Relaxed structures: WSe2 on WSSe

In the stack, the two sheets are strained by up to about 3% to share a cell.

The stack (S7Se21W14), relaxed in r2SCAN+rVV10:
42
Lattice="8.655 0 0 -4.3275 7.4954 0 0 0 24.1147" pbc="T T F"
S 3.71 0.714 7.011
S 0.618 1.785 7.011
S 6.182 2.856 7.011
S 3.091 3.926 7.011
S 0 4.997 7.012
S -3.091 6.068 7.01
S 2.473 7.138 7.011
W -0.001 0 8.528
W 5.564 1.07 8.53
W 2.472 2.142 8.53
W -0.619 3.212 8.529
W 4.946 4.283 8.53
W 1.855 5.353 8.529
W -1.236 6.426 8.529
Se 3.708 0.716 10.221
Se 0.615 1.786 10.218
Se 6.184 2.855 10.221
Se 3.092 3.925 10.22
Se 0.001 4.997 10.221
Se -3.089 6.069 10.213
Se 2.471 7.135 10.218
Se 7.111 0.531 13.77
Se 1.551 1.597 13.77
Se 4.636 2.668 13.766
Se -0.926 3.738 13.766
Se 2.163 4.812 13.767
Se 5.253 5.88 13.775
Se -0.308 6.95 13.767
W 0.31 0.171 15.449
W 3.402 1.241 15.449
W 6.492 2.313 15.447
W 0.928 3.382 15.447
W 4.018 4.452 15.448
W -1.544 5.523 15.448
W 1.547 6.595 15.448
Se 7.11 0.527 17.127
Se 1.546 1.598 17.128
Se 4.638 2.669 17.127
Se -0.927 3.739 17.127
Se 2.164 4.81 17.127
Se 5.255 5.88 17.128
Se -0.308 6.951 17.127
